Relaxed structures from a DFT study of Al on Ti's site at the coherent twin boundary through the cations on (111) in TiN (Fm-3m)

They can include metastable forms and reference structures, such as a clean host or a free molecule. Learned potentials proposed many of the starting structures, and made any amorphous part.

A guest at one site (AlN126Ti125), relaxed in r2SCAN:
252
Lattice="8.9782 0 0 -4.4891 7.7754 0 0 0 34.3876" pbc="T T T"
Al 1.496 0.864 1.139
Ti 5.985 3.456 1.145
Ti 1.496 6.048 1.149
Ti 4.502 0.864 1.155
Ti 7.469 0.864 1.155
Ti -0.007 3.467 1.155
Ti 2.999 3.467 1.155
Ti -1.49 6.036 1.155
Ti 4.483 6.036 1.155
N 0.052 1.698 2.325
N 2.941 1.698 2.325
N -2.993 6.972 2.325
N 5.985 1.731 2.369
N -1.499 4.318 2.369
N 1.496 4.32 2.368
N 4.491 4.318 2.369
N 0.001 6.911 2.368
N 2.992 6.911 2.368
Ti 0 0 3.589
Ti 2.993 0 3.589
Ti 1.496 2.592 3.589
Ti 4.499 2.597 3.578
Ti 7.472 2.597 3.578
Ti 0.005 5.187 3.577
Ti 2.987 5.187 3.577
Ti 5.985 5.173 3.578
Ti 1.496 7.769 3.577
N 1.496 0.864 4.82
N 4.488 0.867 4.812
N 7.483 0.867 4.812
N -0.002 3.453 4.812
N 2.995 3.453 4.812
N 5.985 3.456 4.819
N -1.5 6.047 4.812
N 1.496 6.048 4.82
N 4.493 6.047 4.812
Ti 0.004 1.725 6.036
Ti 2.989 1.725 6.036
Ti 5.985 1.725 6.031
Ti -1.494 4.321 6.031
Ti 1.496 4.318 6.035
Ti 4.487 4.321 6.031
Ti -2.993 6.916 6.036
Ti -0.002 6.912 6.035
Ti 2.994 6.912 6.035
N 2.994 -0.001 7.227
N 5.985 0.001 7.226
N 8.977 -0.001 7.227
N -1.497 2.592 7.222
N 1.496 2.593 7.227
N 4.49 2.592 7.222
N -2.993 5.183 7.222
N 0 5.183 7.226
N 2.993 5.183 7.226
Ti 1.496 0.864 8.519
Ti 4.49 0.865 8.521
Ti 7.481 0.865 8.521
Ti -0.001 3.456 8.521
Ti 2.994 3.456 8.521
Ti 5.985 3.456 8.521
Ti -1.497 6.047 8.521
Ti 1.496 6.048 8.52
Ti 4.49 6.047 8.521
N 2.994 0 9.815
N 5.985 0 9.815
N 8.977 0 9.815
N -1.496 2.592 9.814
N 1.496 2.593 9.815
N 4.489 2.592 9.814
N -2.993 5.184 9.814
N 0 5.184 9.815
N 2.993 5.184 9.815
Ti 0.001 1.728 11.004
Ti 2.992 1.728 11.004
Ti 5.985 1.728 11.002
Ti -1.496 4.32 11.002
Ti 1.496 4.32 11.004
Ti 4.489 4.32 11.002
Ti -2.993 6.912 11.004
Ti 0.001 6.911 11.004
Ti 2.992 6.911 11.004
N 1.496 0.864 12.225
N 4.489 0.864 12.225
N 7.482 0.864 12.225
N 0 3.456 12.225
N 2.993 3.456 12.225
N 5.985 3.456 12.224
N -1.497 6.047 12.225
N 1.496 6.048 12.226
N 4.489 6.047 12.225
Ti 0 0 13.463
Ti 2.993 0 13.463
Ti 5.985 0 13.464
Ti -1.497 2.592 13.464
Ti 1.496 2.592 13.463
Ti 4.489 2.592 13.464
Ti -2.993 5.183 13.464
Ti 0 5.184 13.464
Ti 2.992 5.184 13.464
N 0 1.728 14.678
N 2.993 1.728 14.678
N 5.985 1.728 14.678
N -1.496 4.32 14.678
N 1.496 4.32 14.678
N 4.489 4.32 14.678
N -2.993 6.912 14.678
N 0 6.911 14.678
N 2.993 6.911 14.678
Ti 1.496 0.864 15.895
Ti 4.489 0.864 15.895
Ti 7.482 0.864 15.895
Ti 0 3.456 15.895
Ti 2.993 3.456 15.895
Ti 5.985 3.456 15.895
Ti -1.496 6.047 15.895
Ti 1.496 6.048 15.896
Ti 4.489 6.047 15.895
N 0 0 17.121
N 2.993 0 17.121
N 5.985 0 17.121
N -1.496 2.592 17.121
N 1.496 2.592 17.121
N 4.489 2.592 17.121
N -2.993 5.184 17.121
N 0 5.184 17.121
N 2.993 5.184 17.121
Ti 0 1.728 18.346
Ti 2.993 1.728 18.346
Ti 5.985 1.728 18.346
Ti -1.496 4.32 18.346
Ti 1.496 4.319 18.346
Ti 4.489 4.32 18.346
Ti -2.993 6.911 18.346
Ti 0 6.912 18.346
Ti 2.993 6.912 18.346
N 1.496 0.864 19.563
N 4.489 0.864 19.563
N 7.482 0.864 19.563
N 0 3.456 19.563
N 2.993 3.456 19.563
N 5.985 3.456 19.564
N -1.496 6.047 19.563
N 1.496 6.048 19.563
N 4.489 6.047 19.563
Ti -0.001 0 20.778
Ti 2.993 0 20.778
Ti 5.985 0 20.778
Ti -1.496 2.592 20.778
Ti 1.496 2.592 20.778
Ti 4.489 2.592 20.778
Ti -2.993 5.184 20.778
Ti 0 5.183 20.778
Ti 2.993 5.183 20.778
N 0 1.728 22.017
N 2.993 1.728 22.017
N 5.985 1.728 22.017
N -1.496 4.32 22.017
N 1.496 4.319 22.017
N 4.489 4.32 22.017
N -2.993 6.911 22.017
N 0 6.912 22.017
N 2.993 6.912 22.017
Ti 1.496 0.864 23.235
Ti 4.489 0.864 23.238
Ti 7.482 0.864 23.238
Ti 0 3.456 23.238
Ti 2.992 3.456 23.238
Ti 5.985 3.456 23.236
Ti -1.496 6.048 23.238
Ti 1.496 6.048 23.234
Ti 4.489 6.048 23.238
N 0 0 24.427
N 2.993 0 24.427
N 5.985 0 24.427
N -1.496 2.592 24.427
N 1.496 2.592 24.427
N 4.489 2.592 24.427
N -2.993 5.184 24.427
N 0 5.184 24.427
N 2.993 5.184 24.427
Ti 0 1.728 25.722
Ti 2.993 1.728 25.722
Ti 5.985 1.729 25.723
Ti -1.498 4.319 25.723
Ti 1.496 4.321 25.722
Ti 4.49 4.319 25.723
Ti -2.993 6.912 25.722
Ti 0.001 6.911 25.722
Ti 2.992 6.911 25.722
N 0.001 0 27.016
N 2.992 0 27.016
N 5.985 0.001 27.017
N -1.497 2.592 27.017
N 1.496 2.591 27.016
N 4.489 2.592 27.017
N -2.993 5.183 27.017
N 0 5.183 27.017
N 2.993 5.183 27.017
Ti 1.496 0.864 28.215
Ti 4.488 0.864 28.202
Ti 7.483 0.864 28.202
Ti 0.001 3.455 28.202
Ti 2.992 3.455 28.202
Ti 5.985 3.456 28.211
Ti -1.497 6.048 28.202
Ti 1.496 6.048 28.205
Ti 4.489 6.048 28.202
N -0.002 1.729 29.424
N 2.995 1.729 29.424
N 5.985 1.727 29.426
N -1.496 4.32 29.426
N 1.496 4.32 29.428
N 4.488 4.32 29.426
N -2.993 6.909 29.424
N 0.001 6.911 29.428
N 2.992 6.911 29.428
Ti 0.001 0.001 30.665
Ti 2.991 0.001 30.665
Ti 5.985 0.008 30.67
Ti -1.49 2.588 30.666
Ti 1.496 2.59 30.665
Ti 4.482 2.588 30.666
Ti -2.993 5.192 30.666
Ti -0.007 5.18 30.67
Ti 3 5.18 30.67
N 1.496 0.864 31.875
N 4.489 0.86 31.883
N 7.482 0.86 31.883
N 0.003 3.457 31.883
N 2.989 3.457 31.883
N 5.985 3.456 31.873
N -1.493 6.05 31.883
N 1.496 6.048 31.876
N 4.486 6.05 31.883
Ti -0.006 1.731 33.081
Ti 2.998 1.731 33.081
Ti 5.985 1.728 33.095
Ti -1.497 4.319 33.095
Ti 1.496 4.326 33.093
Ti 4.49 4.319 33.095
Ti -2.993 6.905 33.081
Ti 0.005 6.908 33.093
Ti 2.987 6.908 33.093
N -1.497 2.592 34.315
N 4.489 2.592 34.315
N -2.993 5.183 34.315
N 0.002 5.185 34.314
N 2.991 5.185 34.314
N 1.496 7.773 34.314
N 0.05 0.029 34.355
N 2.943 0.029 34.355
N 1.496 2.534 34.355
